Relaxed point defects in H3Al29In6P36 (P3m1)

Each is one defect in a periodic cell, named by the atoms that it adds and removes. Nearby atoms may have rearranged, and its site needn't be the most stable one. Unless it was free, the lattice is the bulk crystal's, which may come from another functional.

H in place of one In atom (Al29H4In5P36, charge +2, atomic moments summing to 0.9 μB), loosely relaxed in r2SCAN:
74
Lattice="-5.8854 -10.1938 0 -11.7708 0 0 0 0 -12.8643" pbc="T T T"
P -13.734 -10.177 -10.51
P -9.834 -10.153 -10.514
P -11.78 -6.902 -10.523
P -7.77 -6.769 -10.521
P -4.007 -6.792 -10.523
P -13.707 -3.665 -10.538
P -9.814 -3.654 -10.525
P -5.879 -3.356 -10.505
P -5.89 -7.979 -10.32
Al -13.758 -7.968 -9.67
Al -9.782 -7.948 -9.67
Al -11.758 -4.703 -9.672
Al -7.776 -4.517 -9.662
Al -3.991 -4.528 -9.657
In -1.921 -1.277 -9.657
In -9.935 -1.241 -9.67
Al -5.894 -1.116 -9.667
H -5.889 -8.001 -8.505
P -13.732 -7.936 -7.295
P -9.8 -7.925 -7.295
P -11.759 -4.571 -7.298
P -7.819 -4.515 -7.289
P -3.938 -4.519 -7.285
P -5.881 -1.14 -7.29
P -9.817 -1.157 -7.13
P -1.949 -1.151 -7.128
P -5.885 -7.925 -6.961
Al -13.709 -10.19 -6.488
Al -9.836 -10.178 -6.493
Al -15.629 -6.759 -6.461
Al -11.771 -6.819 -6.486
Al -7.91 -6.747 -6.456
Al -13.717 -3.462 -6.49
Al -9.808 -3.46 -6.482
Al -5.881 -3.387 -6.455
Al -11.765 -0.047 -6.369
P -13.641 -10.145 -4.111
P -9.934 -10.117 -4.118
P -11.786 -6.834 -4.088
P -15.569 -6.747 -4.101
P -8 -6.72 -4.096
P -13.715 -3.575 -4.12
P -9.815 -3.57 -4.11
P -5.878 -3.398 -4.056
P -0.022 -0.027 -4.037
Al -13.699 -7.934 -3.263
Al -9.861 -7.915 -3.26
In -5.905 -7.849 -3.316
Al -11.766 -4.621 -3.279
Al -7.838 -4.528 -3.277
Al -3.917 -4.545 -3.285
In -9.758 -1.209 -3.26
In -2.067 -1.214 -3.278
Al -5.89 -1.128 -3.282
P -13.728 -7.957 -0.856
P -9.805 -7.943 -0.854
P -11.757 -4.586 -0.879
P -7.807 -4.537 -0.877
P -3.943 -4.54 -0.88
P -5.877 -1.153 -0.872
P -5.883 -7.745 -0.791
P -9.614 -1.296 -0.72
P -2.154 -1.292 -0.735
H -5.861 -9.095 -0.379
H -0.988 -0.625 -0.284
H -10.757 -0.618 -0.233
Al -15.628 -6.76 -0.07
Al -11.773 -6.833 -0.059
Al -7.905 -6.755 -0.063
Al -13.649 -10.188 -0.015
Al -9.885 -10.175 -0.023
Al -13.731 -3.556 -0.043
Al -9.791 -3.557 -0.024
Al -5.876 -3.398 -0.041

H in place of one In atom (Al29H4In5P36, charge +4), loosely relaxed in r2SCAN:
74
Lattice="-5.8854 -10.1938 0 -11.7708 0 0 0 0 -12.8643" pbc="T T T"
P -5.892 -7.992 -10.822
P -7.811 -6.774 -10.561
P -3.966 -6.775 -10.552
P -13.666 -10.118 -10.54
P -9.913 -10.092 -10.543
P -11.789 -6.855 -10.512
P -13.722 -3.662 -10.526
P -9.792 -3.676 -10.527
P -5.883 -3.348 -10.511
Al -7.737 -4.559 -9.658
Al -4.019 -4.549 -9.65
Al -5.893 -1.106 -9.667
Al -13.748 -7.931 -9.64
Al -9.809 -7.919 -9.643
Al -11.761 -4.67 -9.631
In -2.317 -1.394 -9.554
In -9.463 -1.424 -9.529
H -5.894 -8.035 -8.463
P -13.727 -7.934 -7.28
P -9.808 -7.924 -7.283
P -11.761 -4.557 -7.275
P -7.814 -4.518 -7.288
P -3.931 -4.525 -7.284
P -5.876 -1.138 -7.293
P -5.884 -7.932 -7.052
P -9.795 -1.164 -7.09
P -1.972 -1.158 -7.106
Al -13.682 -10.177 -6.459
Al -9.852 -10.166 -6.463
Al -15.622 -6.759 -6.477
Al -11.773 -6.806 -6.479
Al -7.919 -6.749 -6.484
Al -13.72 -3.474 -6.457
Al -9.803 -3.482 -6.454
Al -5.872 -3.39 -6.467
Al -11.774 -0.047 -6.408
P -13.639 -10.152 -4.099
P -9.937 -10.121 -4.103
P -11.792 -6.812 -4.092
P -15.556 -6.739 -4.078
P -8.024 -6.701 -4.085
P -13.718 -3.572 -4.097
P -9.815 -3.573 -4.095
P -5.878 -3.391 -4.08
P -11.782 -0.088 -4.048
In -5.915 -7.876 -3.649
Al -13.673 -7.947 -3.271
Al -9.894 -7.923 -3.271
Al -11.769 -4.612 -3.256
Al -7.822 -4.497 -3.279
Al -3.935 -4.518 -3.289
In -2.088 -1.221 -3.251
Al -5.892 -1.138 -3.285
In -9.728 -1.225 -3.233
P -13.696 -7.96 -0.881
P -9.848 -7.947 -0.881
P -11.763 -4.564 -0.862
P -7.804 -4.518 -0.892
P -3.939 -4.512 -0.899
P -5.882 -1.164 -0.889
P -9.616 -1.283 -0.691
P -2.152 -1.268 -0.704
H -5.843 -9.161 -0.583
P -5.877 -7.792 -0.162
H -10.767 -0.63 -0.199
H -1.006 -0.607 -0.228
Al -9.909 -10.175 -0.052
Al -11.778 -6.806 -0.052
Al -15.5 -6.692 -0.079
Al -8.037 -6.698 -0.082
Al -13.636 -10.187 -0.047
Al -13.736 -3.531 -0.041
Al -9.788 -3.544 -0.036
Al -5.873 -3.395 -0.043

H in place of one In atom (Al29H4In5P36, charge -2), relaxed in r2SCAN:
74
Lattice="-5.8854 -10.1938 0 -11.7708 0 0 0 0 -12.8643" pbc="T T T"
Al -9.89 -10.156 -12.861
Al -13.755 -3.506 -12.854
Al -9.775 -3.489 -12.854
P -0.02 -0.014 -10.764
P -13.648 -10.137 -10.49
P -9.924 -10.123 -10.482
P -15.6 -6.757 -10.507
P -11.782 -6.803 -10.503
P -7.965 -6.733 -10.497
P -13.718 -3.539 -10.477
P -9.8 -3.526 -10.481
P -5.874 -3.401 -10.483
In -5.896 -7.984 -9.653
Al -13.704 -7.904 -9.669
Al -9.854 -7.894 -9.673
Al -11.757 -4.593 -9.666
Al -3.916 -4.559 -9.661
Al -7.833 -4.538 -9.666
Al -5.896 -1.132 -9.666
In -9.88 -1.104 -9.636
In -1.93 -1.12 -9.639
P -13.726 -7.92 -7.272
P -9.813 -7.923 -7.274
P -11.754 -4.539 -7.268
P -7.822 -4.522 -7.264
P -3.912 -4.534 -7.265
P -5.881 -1.142 -7.268
P -5.854 -7.921 -7.105
P -9.809 -1.123 -7.077
P -1.953 -1.132 -7.082
Al -7.847 -6.794 -6.485
Al -13.702 -10.172 -6.437
Al -9.833 -10.182 -6.445
Al -11.776 -6.801 -6.449
Al -13.724 -3.431 -6.437
Al -9.792 -3.424 -6.443
Al -5.86 -3.401 -6.449
Al -5.89 -10.171 -6.257
Al -15.649 -6.771 -6.338
P -13.639 -10.121 -4.067
P -9.921 -10.134 -4.069
P -7.989 -6.743 -4.094
P -13.703 -3.528 -4.065
P -9.779 -3.538 -4.066
P -5.915 -9.853 -3.951
P -11.783 -6.81 -4.046
P -3.954 -6.821 -4.025
P -5.845 -3.406 -4.042
H -6.884 -7.545 -3.698
Al -13.789 -7.855 -3.28
Al -11.75 -4.585 -3.254
Al -3.883 -4.64 -3.286
In -9.89 -1.083 -3.311
Al -5.898 -1.132 -3.258
In -1.903 -1.113 -3.301
Al -9.873 -7.925 -3.225
Al -7.794 -4.529 -3.229
P -13.744 -7.906 -0.853
P -5.89 -7.763 -0.942
P -3.92 -4.542 -0.863
P -9.791 -7.912 -0.826
P -11.756 -4.541 -0.841
P -7.816 -4.529 -0.835
P -9.599 -1.252 -0.759
P -5.882 -1.143 -0.849
P -2.166 -1.264 -0.748
H -10.721 -0.578 -0.222
H -1.05 -0.604 -0.19
H -5.911 -8.903 -0.094
Al -13.652 -10.143 -0.007
Al -11.779 -6.812 -0.045
Al -7.782 -6.783 -0.02
Al -3.978 -6.787 -0.038
Al -5.858 -3.407 -0.031

H in place of one In atom (Al29H4In5P36, charge +1, atomic moments summing to 0.5 μB), loosely relaxed in r2SCAN:
74
Lattice="-5.8854 -10.1938 0 -11.7708 0 0 0 0 -12.8643" pbc="T T T"
Al -9.797 -3.561 -12.851
Al -13.656 -10.186 -12.833
Al -9.87 -10.175 -12.835
P -11.786 -6.938 -10.51
P -4.024 -6.767 -10.515
P -7.773 -6.726 -10.51
P -13.704 -3.639 -10.51
P -9.828 -3.623 -10.499
P -5.883 -3.354 -10.506
P -7.932 -0.035 -10.472
P -3.853 -0.009 -10.47
P -5.902 -7.956 -10.304
In -10.281 -1.141 -9.75
Al -13.784 -8.003 -9.691
Al -9.763 -7.975 -9.691
Al -11.762 -4.72 -9.693
Al -7.804 -4.48 -9.662
Al -3.973 -4.502 -9.667
In -1.556 -1.178 -9.741
Al -5.888 -1.106 -9.68
H -5.901 -8.008 -8.526
P -13.737 -7.945 -7.307
P -9.795 -7.936 -7.306
P -11.761 -4.584 -7.305
P -7.82 -4.523 -7.284
P -3.935 -4.531 -7.289
P -5.878 -1.138 -7.294
P -9.815 -1.161 -7.173
P -1.946 -1.164 -7.171
P -5.884 -7.949 -6.969
Al -15.637 -6.773 -6.465
Al -11.771 -6.831 -6.498
Al -7.902 -6.761 -6.464
Al -13.716 -3.451 -6.506
Al -9.812 -3.443 -6.505
Al -5.877 -3.389 -6.469
Al -7.84 -0.013 -6.503
Al -3.929 -0.004 -6.509
Al -11.765 -0.086 -6.382
P -13.641 -10.151 -4.115
P -9.929 -10.126 -4.121
P -15.574 -6.754 -4.096
P -11.784 -6.841 -4.09
P -7.998 -6.721 -4.096
P -13.713 -3.579 -4.125
P -9.817 -3.573 -4.121
P -5.878 -3.396 -4.063
P -11.789 -0.034 -4.044
Al -13.698 -7.941 -3.26
Al -9.858 -7.924 -3.257
In -5.909 -7.863 -3.304
Al -11.764 -4.625 -3.275
Al -7.841 -4.523 -3.276
Al -3.916 -4.546 -3.284
In -9.757 -1.214 -3.255
In -2.06 -1.22 -3.271
Al -5.89 -1.126 -3.268
P -13.733 -7.958 -0.851
P -11.758 -4.594 -0.873
P -7.813 -4.524 -0.875
P -3.935 -4.53 -0.879
P -5.873 -1.134 -0.851
P -9.799 -7.95 -0.849
P -5.887 -7.73 -0.767
P -9.606 -1.303 -0.713
P -2.152 -1.299 -0.726
H -5.864 -9.072 -0.347
H -0.99 -0.633 -0.293
H -10.75 -0.621 -0.244
Al -15.627 -6.744 -0.054
Al -11.772 -6.843 -0.044
Al -7.914 -6.735 -0.043
Al -13.725 -3.561 -0.002
Al -5.875 -3.389 -0.037

H in place of one In atom (Al29H4In5P36, charge +3, atomic moments summing to 0.4 μB), loosely relaxed in r2SCAN:
74
Lattice="-5.8854 -10.1938 0 -11.7708 0 0 0 0 -12.8643" pbc="T T T"
Al -9.891 -10.185 -12.863
Al -7.753 -0.005 -12.858
P -5.892 -7.96 -10.83
P -3.956 -6.763 -10.554
P -7.823 -6.737 -10.558
P -13.735 -10.191 -10.496
P -9.833 -10.157 -10.496
P -11.788 -6.905 -10.508
P -13.709 -3.665 -10.518
P -9.813 -3.654 -10.514
P -5.881 -3.36 -10.507
Al -13.757 -7.985 -9.665
Al -9.79 -7.954 -9.664
Al -11.757 -4.704 -9.665
Al -7.772 -4.509 -9.656
Al -3.997 -4.522 -9.653
In -9.941 -1.246 -9.663
Al -5.893 -1.123 -9.663
In -1.922 -1.278 -9.648
H -5.898 -8.038 -8.435
P -13.731 -7.943 -7.291
P -9.802 -7.931 -7.291
P -11.76 -4.571 -7.294
P -7.819 -4.516 -7.281
P -3.931 -4.526 -7.281
P -5.876 -1.14 -7.29
P -9.812 -1.156 -7.121
P -1.949 -1.155 -7.12
P -5.885 -7.94 -7.024
Al -9.835 -10.183 -6.489
Al -15.623 -6.762 -6.476
Al -11.773 -6.817 -6.493
Al -7.918 -6.748 -6.478
Al -13.713 -3.464 -6.482
Al -9.812 -3.459 -6.483
Al -5.875 -3.387 -6.467
Al -7.816 -0.001 -6.488
Al -11.764 -0.065 -6.373
P -13.636 -10.158 -4.112
P -9.932 -10.126 -4.114
P -11.79 -6.822 -4.097
P -15.548 -6.734 -4.073
P -8.029 -6.693 -4.077
P -13.711 -3.57 -4.111
P -9.822 -3.566 -4.11
P -5.877 -3.391 -4.073
P -11.785 -0.065 -4.007
In -5.915 -7.853 -3.604
Al -13.67 -7.958 -3.268
Al -9.892 -7.932 -3.266
Al -11.767 -4.617 -3.262
Al -7.833 -4.486 -3.275
Al -3.924 -4.512 -3.285
Al -5.888 -1.133 -3.274
In -9.727 -1.219 -3.231
In -2.086 -1.222 -3.244
P -13.696 -7.978 -0.877
P -9.84 -7.964 -0.875
P -11.761 -4.586 -0.868
P -7.813 -4.509 -0.888
P -3.935 -4.511 -0.895
P -5.873 -1.155 -0.867
P -9.609 -1.295 -0.692
P -2.151 -1.287 -0.701
H -5.848 -9.147 -0.566
P -5.878 -7.772 -0.183
H -10.755 -0.63 -0.206
H -0.996 -0.63 -0.24
Al -15.489 -6.692 -0.073
Al -8.046 -6.688 -0.072
Al -11.776 -6.829 -0.042
Al -9.802 -3.553 -0.008
Al -13.724 -3.549 -0.02
Al -5.874 -3.393 -0.034

H in place of one In atom (Al29H4In5P36, charge -1, atomic moments summing to 0.5 μB), relaxed in r2SCAN:
74
Lattice="-5.8854 -10.1938 0 -11.7708 0 0 0 0 -12.8643" pbc="T T T"
Al -13.649 -10.16 -12.858
Al -9.887 -10.152 -12.85
Al -13.748 -3.5 -12.845
Al -9.784 -3.495 -12.845
P -0.02 -0.016 -10.769
P -13.644 -10.145 -10.485
P -9.921 -10.123 -10.476
P -15.597 -6.758 -10.498
P -11.781 -6.802 -10.499
P -7.966 -6.73 -10.501
P -13.722 -3.535 -10.473
P -9.807 -3.529 -10.478
P -5.88 -3.4 -10.477
In -5.902 -7.983 -9.678
Al -13.698 -7.912 -9.682
Al -9.853 -7.894 -9.676
Al -11.763 -4.592 -9.668
Al -3.922 -4.554 -9.672
Al -7.839 -4.538 -9.668
In -9.879 -1.109 -9.651
Al -5.89 -1.134 -9.666
In -1.929 -1.117 -9.642
P -13.715 -7.934 -7.283
P -9.816 -7.922 -7.277
P -11.76 -4.54 -7.269
P -7.828 -4.519 -7.267
P -3.917 -4.527 -7.27
P -5.869 -1.143 -7.269
P -5.877 -7.927 -7.119
P -9.798 -1.131 -7.093
P -1.949 -1.133 -7.081
Al -13.694 -10.187 -6.452
Al -15.661 -6.79 -6.459
Al -11.775 -6.799 -6.46
Al -7.863 -6.783 -6.491
Al -9.8 -3.427 -6.45
Al -5.872 -3.399 -6.457
Al -9.826 -10.178 -6.449
Al -13.725 -3.432 -6.445
Al -17.641 -10.182 -6.301
P -13.626 -10.159 -4.077
P -9.918 -10.128 -4.072
P -11.798 -6.809 -4.051
P -15.555 -6.748 -4.098
P -8.015 -6.724 -4.099
P -13.734 -3.54 -4.064
P -9.815 -3.547 -4.073
P -5.868 -9.875 -3.989
P -5.889 -3.401 -4.046
H -6.901 -7.496 -3.67
In -9.864 -1.117 -3.291
In -1.913 -1.085 -3.276
Al -13.717 -7.948 -3.22
Al -9.883 -7.926 -3.212
Al -11.775 -4.591 -3.235
Al -3.957 -4.557 -3.216
Al -7.836 -4.518 -3.216
Al -5.88 -1.136 -3.24
P -5.882 -7.755 -0.943
P -13.746 -7.917 -0.824
P -9.79 -7.912 -0.821
P -11.765 -4.546 -0.834
P -7.826 -4.528 -0.83
P -3.931 -4.535 -0.828
P -5.875 -1.144 -0.84
P -9.602 -1.258 -0.748
P -2.156 -1.254 -0.735
H -10.724 -0.575 -0.225
H -1.039 -0.6 -0.174
H -5.882 -8.902 -0.106
Al -11.773 -6.812 -0.035
Al -7.785 -6.78 -0.021
Al -3.979 -6.786 -0.02
Al -5.878 -3.402 -0.016

H in place of one Al atom (Al28H4In6P36, charge -2), loosely relaxed in r2SCAN:
74
Lattice="-5.8854 -10.1938 0 -11.7708 0 0 0 0 -12.8643" pbc="T T T"
Al -7.917 -6.754 -12.858
H -13.596 -10.113 -11.716
P -5.913 -10.191 -10.8
P -9.942 -10.112 -10.505
P -11.775 -6.786 -10.525
P -15.589 -6.735 -10.508
P -7.955 -6.732 -10.482
P -13.707 -3.519 -10.487
P -9.788 -3.545 -10.52
P -5.866 -3.395 -10.502
P -13.646 -10.13 -10.3
In -5.876 -7.99 -9.674
Al -13.688 -7.85 -9.656
Al -9.865 -7.892 -9.684
Al -11.742 -4.583 -9.686
Al -7.823 -4.519 -9.679
Al -3.912 -4.532 -9.684
In -9.908 -1.141 -9.699
In -1.944 -1.092 -9.678
Al -5.854 -1.155 -9.638
P -13.706 -7.912 -7.262
P -9.802 -7.914 -7.28
P -11.749 -4.527 -7.28
P -7.812 -4.519 -7.276
P -3.909 -4.514 -7.278
P -5.867 -1.14 -7.247
P -5.865 -7.914 -7.107
P -9.787 -1.135 -7.125
P -1.96 -1.124 -7.107
Al -11.755 -6.782 -6.45
Al -7.859 -6.771 -6.457
Al -13.715 -3.419 -6.451
Al -9.784 -3.421 -6.451
Al -13.7 -10.176 -6.425
Al -9.827 -10.167 -6.439
Al -15.65 -6.766 -6.45
Al -5.863 -3.397 -6.437
Al -11.749 -0.001 -6.385
P -13.601 -10.104 -4.067
P -9.928 -10.104 -4.07
P -11.769 -6.785 -4.059
P -15.553 -6.728 -4.087
P -7.964 -6.727 -4.082
P -13.703 -3.529 -4.075
P -9.788 -3.532 -4.086
P -5.866 -3.392 -4.041
P -11.708 -0.032 -4.041
Al -9.852 -7.891 -3.223
In -5.868 -7.864 -3.244
Al -11.74 -4.573 -3.224
Al -7.828 -4.53 -3.235
Al -3.903 -4.531 -3.231
Al -5.882 -1.124 -3.159
In -2.012 -1.145 -3.219
Al -13.676 -7.884 -3.146
In -9.661 -1.187 -3.073
P -13.707 -7.968 -0.818
P -9.828 -7.929 -0.83
P -11.736 -4.519 -0.833
P -7.806 -4.538 -0.84
P -3.928 -4.509 -0.841
P -6.065 -1.12 -0.834
P -5.845 -7.678 -0.717
H -11.219 -1.265 -0.693
P -2.253 -1.22 -0.691
P -9.805 -1.125 -0.591
H -5.757 -9.024 -0.292
Al -11.844 -6.796 -0.097
Al -9.761 -3.398 -0.061
Al -5.864 -3.313 -0.08
H -1.172 -0.505 -0.132
Al -15.515 -6.74 -0.047
Al -13.734 -3.484 -0.006
Al -4.196 -0.008 -0.037

H in place of one Al atom (Al28H4In6P36, charge -1, atomic moments summing to 0.5 μB), loosely relaxed in r2SCAN:
74
Lattice="-5.8854 -10.1938 0 -11.7708 0 0 0 0 -12.8643" pbc="T T T"
Al -13.749 -3.488 -12.852
Al -7.914 -6.744 -12.842
H -13.596 -10.16 -11.71
P -11.768 -0.015 -10.808
P -9.926 -10.117 -10.5
P -11.762 -6.797 -10.494
P -15.589 -6.738 -10.486
P -7.944 -6.736 -10.474
P -9.782 -3.552 -10.493
P -13.703 -3.527 -10.479
P -5.863 -3.393 -10.492
P -13.64 -10.142 -10.293
In -5.875 -8.005 -9.678
Al -9.843 -7.903 -9.67
Al -11.742 -4.584 -9.671
Al -7.811 -4.526 -9.665
Al -3.912 -4.527 -9.674
In -9.9 -1.149 -9.666
In -1.93 -1.101 -9.691
Al -13.685 -7.86 -9.648
Al -5.839 -1.156 -9.628
P -13.703 -7.911 -7.259
P -9.794 -7.913 -7.275
P -11.746 -4.527 -7.273
P -7.806 -4.515 -7.268
P -3.907 -4.51 -7.276
P -5.861 -1.137 -7.242
P -5.865 -7.914 -7.115
P -9.785 -1.135 -7.107
P -1.954 -1.125 -7.12
Al -15.653 -6.763 -6.465
Al -11.747 -6.782 -6.46
Al -7.854 -6.767 -6.46
Al -13.712 -3.417 -6.454
Al -17.639 -10.191 -6.398
Al -13.695 -10.174 -6.437
Al -9.818 -10.165 -6.447
Al -9.78 -3.423 -6.45
Al -5.859 -3.393 -6.437
P -13.597 -10.117 -4.074
P -9.921 -10.099 -4.077
P -11.751 -6.774 -4.067
P -15.569 -6.716 -4.1
P -7.967 -6.71 -4.085
P -13.703 -3.523 -4.075
P -9.787 -3.529 -4.079
P -11.728 -0.019 -4.055
P -5.866 -3.384 -4.039
In -5.881 -7.857 -3.26
Al -13.678 -7.882 -3.248
Al -9.839 -7.89 -3.231
Al -11.745 -4.563 -3.23
Al -7.824 -4.518 -3.231
Al -3.905 -4.52 -3.239
Al -5.867 -1.12 -3.171
In -2.017 -1.145 -3.219
In -9.682 -1.17 -3.121
P -13.705 -7.807 -0.892
P -9.797 -7.944 -0.835
P -11.759 -4.538 -0.832
P -7.808 -4.53 -0.835
P -3.937 -4.504 -0.845
P -6.051 -1.106 -0.844
P -5.868 -7.689 -0.729
H -11.289 -1.298 -0.737
P -2.255 -1.232 -0.69
P -9.878 -1.171 -0.627
H -5.788 -9.027 -0.28
Al -5.879 -3.308 -0.06
H -1.187 -0.511 -0.114
Al -11.752 -6.811 -0.036
Al -15.598 -6.719 -0.002
Al -9.762 -3.445 -0.012
Al -4.179 -0.01 -0.023

H in place of one P atom (Al29H4In6P35, charge +2), loosely relaxed in r2SCAN:
74
Lattice="-5.8854 -10.1938 0 -11.7708 0 0 0 0 -12.8643" pbc="T T T"
Al -13.699 -3.467 -12.859
Al -9.773 -3.516 -12.862
Al -5.882 -3.383 -12.861
Al -13.61 -10.189 -12.836
Al -15.221 -6.536 -12.747
H -5.907 -10.05 -11.813
P -7.923 -6.737 -10.647
P -13.608 -10.119 -10.484
P -9.929 -10.093 -10.511
P -11.763 -6.796 -10.504
P -15.566 -6.742 -10.48
P -9.788 -3.564 -10.505
P -13.699 -3.544 -10.5
P -5.858 -3.386 -10.478
P -17.645 -10.185 -10.394
Al -9.815 -7.874 -9.71
Al -11.746 -4.591 -9.66
Al -7.804 -4.549 -9.714
Al -3.907 -4.514 -9.658
Al -5.87 -1.124 -9.664
Al -13.659 -7.91 -9.637
In -5.918 -7.825 -9.606
In -9.709 -1.206 -9.631
In -2.065 -1.18 -9.638
P -13.731 -7.907 -7.253
P -9.794 -7.895 -7.314
P -11.752 -4.525 -7.284
P -7.821 -4.515 -7.313
P -3.921 -4.521 -7.269
P -5.878 -1.132 -7.285
P -5.887 -7.882 -7.079
P -9.8 -1.118 -7.095
P -1.959 -1.12 -7.099
Al -13.692 -10.168 -6.466
Al -9.841 -10.151 -6.501
Al -11.761 -6.781 -6.497
Al -7.886 -6.742 -6.465
Al -13.719 -3.428 -6.482
Al -9.791 -3.425 -6.485
Al -5.877 -3.385 -6.48
Al -5.886 -10.163 -6.383
Al -15.672 -6.76 -6.421
P -13.633 -10.115 -4.092
P -9.96 -10.086 -4.13
P -11.816 -6.78 -4.097
P -8.06 -6.661 -4.08
P -13.715 -3.556 -4.112
P -9.822 -3.525 -4.109
P -5.875 -3.379 -4.07
P -5.926 -10.161 -3.995
P -15.642 -6.75 -4.003
Al -13.705 -7.903 -3.271
Al -9.915 -7.893 -3.273
Al -11.762 -4.578 -3.26
Al -7.845 -4.463 -3.267
Al -3.918 -4.517 -3.284
In -9.756 -1.165 -3.263
In -2.099 -1.19 -3.301
Al -5.891 -1.116 -3.277
In -6.026 -7.797 -3.219
H -6.536 -7.511 -1.081
P -13.671 -7.959 -0.866
P -9.809 -7.932 -0.886
P -11.75 -4.537 -0.86
P -7.799 -4.509 -0.879
P -3.931 -4.494 -0.873
P -5.864 -1.154 -0.872
P -2.17 -1.233 -0.761
P -9.571 -1.266 -0.73
H -0.999 -0.527 -0.416
H -10.718 -0.572 -0.303
Al -7.866 -6.763 -0.185
Al -9.902 -10.149 -0.004
Al -11.72 -6.78 -0.028

H in place of one P atom (Al29H4In6P35, charge -2), relaxed in r2SCAN:
74
Lattice="-5.8854 -10.1938 0 -11.7708 0 0 0 0 -12.8643" pbc="T T T"
Al -13.653 -10.183 -12.859
Al -9.89 -10.165 -12.846
Al -13.748 -3.479 -12.845
H -1.098 -0.634 -12.77
P -5.886 -10.19 -10.736
P -13.609 -10.126 -10.484
P -9.901 -10.118 -10.459
P -11.787 -6.801 -10.492
P -15.574 -6.724 -10.489
P -7.985 -6.716 -10.499
P -9.808 -3.551 -10.497
P -13.713 -3.509 -10.458
P -5.866 -3.386 -10.461
Al -9.863 -7.893 -9.651
In -5.895 -7.939 -9.706
Al -11.768 -4.59 -9.651
Al -7.832 -4.52 -9.662
In -9.828 -1.129 -9.707
Al -13.697 -7.907 -9.648
Al -3.901 -4.525 -9.63
Al -5.871 -1.117 -9.626
In -1.906 -1.096 -9.587
P -13.739 -7.931 -7.25
P -9.822 -7.916 -7.255
P -11.766 -4.543 -7.256
P -7.807 -4.504 -7.273
P -5.889 -7.833 -7.175
P -3.886 -4.495 -7.226
P -9.731 -1.177 -7.176
P -5.838 -1.116 -7.223
P -1.887 -1.086 -7.012
Al -17.51 -10.104 -6.503
Al -13.698 -10.191 -6.398
Al -9.792 -10.156 -6.36
Al -11.791 -6.803 -6.433
Al -3.906 -6.764 -6.401
Al -7.894 -6.747 -6.442
Al -9.792 -3.455 -6.439
Al -13.693 -3.397 -6.364
Al -5.86 -3.382 -6.428
H -17.158 -9.896 -4.952
P -8.07 -6.678 -4.096
P -9.823 -3.632 -4.092
P -9.836 -10.174 -3.999
P -11.888 -6.856 -4.038
P -3.999 -6.852 -4.027
P -13.731 -3.417 -4.001
P -5.888 -3.394 -4.028
P -7.93 -0.035 -4.026
In -6.21 -8.296 -3.352
Al -13.825 -7.982 -3.263
Al -9.912 -7.922 -3.275
Al -11.818 -4.613 -3.275
Al -3.921 -4.567 -3.262
In -10.29 -1.209 -3.335
Al -5.92 -1.102 -3.264
Al -7.85 -4.524 -3.248
In -1.442 -0.82 -3.136
P -13.741 -7.934 -0.842
P -9.822 -7.922 -0.848
P -5.891 -7.685 -0.775
P -11.771 -4.542 -0.846
P -7.821 -4.519 -0.846
P -3.927 -4.522 -0.846
P -9.59 -1.264 -0.762
P -5.878 -1.142 -0.846
P -2.135 -1.23 -0.678
H -5.887 -8.954 -0.147
H -10.694 -0.633 -0.137
Al -11.783 -6.8 -0.04
Al -15.648 -6.737 0
Al -7.906 -6.737 -0.008
Al -9.782 -3.481 -0.004
Al -5.873 -3.391 -0.013

H in place of one P atom (Al29H4In6P35, charge -4), loosely relaxed in r2SCAN:
74
Lattice="-5.8854 -10.1938 0 -11.7708 0 0 0 0 -12.8643" pbc="T T T"
Al -13.631 -10.188 -12.824
Al -15.635 -6.706 -12.827
Al -7.893 -6.72 -12.842
Al -9.764 -3.476 -12.843
P -0.049 -0.02 -10.759
P -9.934 -10.129 -10.527
P -15.615 -6.761 -10.451
P -11.804 -6.814 -10.481
P -7.988 -6.737 -10.467
P -13.739 -3.536 -10.53
P -9.834 -3.538 -10.468
P -5.898 -3.402 -10.461
P -13.667 -10.138 -10.447
Al -9.875 -7.917 -9.659
Al -11.795 -4.592 -9.661
Al -3.923 -4.545 -9.653
Al -5.9 -1.121 -9.653
In -5.928 -8.014 -9.612
Al -13.717 -7.916 -9.623
Al -7.869 -4.536 -9.639
In -9.915 -1.116 -9.609
In -1.966 -1.136 -9.632
P -9.842 -7.939 -7.264
P -11.795 -4.557 -7.266
P -3.951 -4.55 -7.253
P -7.857 -4.532 -7.251
P -5.919 -1.145 -7.252
P -13.77 -7.95 -7.229
P -5.947 -7.971 -7.08
P -9.881 -1.158 -7.075
P -1.982 -1.147 -7.12
Al -11.806 -6.817 -6.439
Al -7.895 -6.787 -6.4
Al -3.974 -6.816 -6.388
Al -9.829 -3.44 -6.397
Al -5.901 -3.405 -6.433
Al -1.99 -3.426 -6.414
Al -7.893 -0.031 -6.382
Al -3.964 -0.013 -6.413
Al -0.039 -0.012 -6.033
H -16.673 -9.599 -4.858
P -9.89 -10.15 -4.054
P -13.733 -3.476 -4.053
P -13.719 -10.191 -4.017
P -15.68 -6.773 -4.024
P -11.823 -6.824 -4.043
P -7.961 -6.744 -4.048
P -9.823 -3.517 -4.046
P -5.898 -3.403 -4.028
In -1.433 -0.804 -3.667
In -5.966 -8.395 -3.299
Al -13.764 -7.945 -3.26
Al -9.856 -7.917 -3.282
Al -11.784 -4.575 -3.284
Al -7.886 -4.55 -3.275
Al -3.903 -4.548 -3.267
Al -5.901 -1.102 -3.268
In -10.268 -0.959 -3.299
P -7.823 -4.52 -0.85
P -2.081 -1.199 -0.919
P -13.734 -7.93 -0.819
P -9.805 -7.909 -0.844
P -11.749 -4.539 -0.845
P -3.917 -4.499 -0.842
P -5.86 -1.145 -0.84
P -5.872 -7.628 -0.719
P -9.543 -1.275 -0.715
H -1.028 -0.594 -0.179
Al -9.824 -10.188 -0.054
H -5.84 -8.888 -0.068
Al -13.73 -3.411 -0.056
H -10.622 -0.631 -0.053
Al -11.776 -6.799 -0.035
Al -5.88 -3.397 -0.016
